Relaxed crystal structures

FeNiSi2 (R3), relaxed in r2SCAN:
{"group": "R3", "cell": {"a": 6.222, "c": 15.441}, "sites": [["Fe", "3a", 0, 0, 0.072], ["Fe", "9b", 0.9293, 0.3596, 0.1497], ["Ni", "3a", 0, 0, 0.5847], ["Ni", "9b", 0.924, 0.3574, 0.6477], ["Si", "3a", 0, 0, 0.4325], ["Si", "3a", 0, 0, 0.9255], ["Si", "9b", 0.3992, 0.2919, 0.0361], ["Si", "9b", 0.3937, 0.2889, 0.5274]]}

FeNiSi2 (P21), relaxed in r2SCAN:
{"group": "P2_1", "cell": {"a": 6.247, "b": 4.416, "c": 6.25, "beta": 89.92}, "sites": [["Fe", "2a", 0.7715, 0.144, 0.6252], ["Fe", "2a", 0.3731, 0.3636, 0.7383], ["Ni", "2a", 0.2672, 0.1397, 0.1271], ["Ni", "2a", 0.8757, 0.3405, 0.2228], ["Si", "2a", 0.4659, 0.8504, 0.6156], ["Si", "2a", 0.9698, 0.8322, 0.1343], ["Si", "2a", 0.8739, 0.6589, 0.5205], ["Si", "2a", 0.3761, 0.6477, 0.0401]]}

FeNiSi2 (P21), relaxed in r2SCAN:
{"group": "P2_1", "cell": {"a": 4.421, "b": 4.428, "c": 8.854, "beta": 90.23}, "sites": [["Fe", "2a", 0.1489, 0.144, 0.9459], ["Fe", "2a", 0.6356, 0.3576, 0.307], ["Ni", "2a", 0.1401, 0.1447, 0.4479], ["Ni", "2a", 0.6505, 0.352, 0.7998], ["Si", "2a", 0.8384, 0.8458, 0.2921], ["Si", "2a", 0.8484, 0.8416, 0.8009], ["Si", "2a", 0.3424, 0.6571, 0.9503], ["Si", "2a", 0.3454, 0.6545, 0.4552]]}

FeNiSi2 (P1), relaxed in r2SCAN:
{"group": "P1", "cell": {"a": 6.256, "b": 4.41, "c": 6.246, "alpha": 89.95, "beta": 89.99, "gamma": 90.39}, "sites": [["Fe", "1a", 0.769, 0.144, 0.625], ["Fe", "1a", 0.2546, 0.1318, 0.1259], ["Fe", "1a", 0.3691, 0.3616, 0.7259], ["Fe", "1a", 0.6209, 0.8513, 0.2594], ["Ni", "1a", 0.2217, 0.6506, 0.3748], ["Ni", "1a", 0.7245, 0.6346, 0.872], ["Ni", "1a", 0.8685, 0.3538, 0.2224], ["Ni", "1a", 0.1201, 0.8407, 0.7674], ["Si", "1a", 0.4669, 0.8478, 0.6157], ["Si", "1a", 0.958, 0.8455, 0.1245], ["Si", "1a", 0.8589, 0.6554, 0.5239], ["Si", "1a", 0.3678, 0.6427, 0.0342], ["Si", "1a", 0.5221, 0.337, 0.3739], ["Si", "1a", 0.0299, 0.3316, 0.8661], ["Si", "1a", 0.1199, 0.1624, 0.4725], ["Si", "1a", 0.6085, 0.1459, 0.9604]]}

Mg2NiSi (P63/mmc), relaxed in r2SCAN:
{"group": "P6_3/mmc", "cell": {"a": 4.095, "c": 8.864}, "sites": [["Mg", "4f", "1/3", "2/3", 0.5949], ["Ni", "2b", 0, 0, 0.25], ["Si", "2c", "1/3", "2/3", 0.25]]}

Mg2NiSi (P63/mmc), relaxed in r2SCAN:
{"group": "P6_3/mmc", "cell": {"a": 4.089, "c": 8.627}, "sites": [["Mg", "4f", "1/3", "2/3", 0.5885], ["Si", "2b", 0, 0, 0.25], ["Ni", "2c", "1/3", "2/3", 0.25]]}
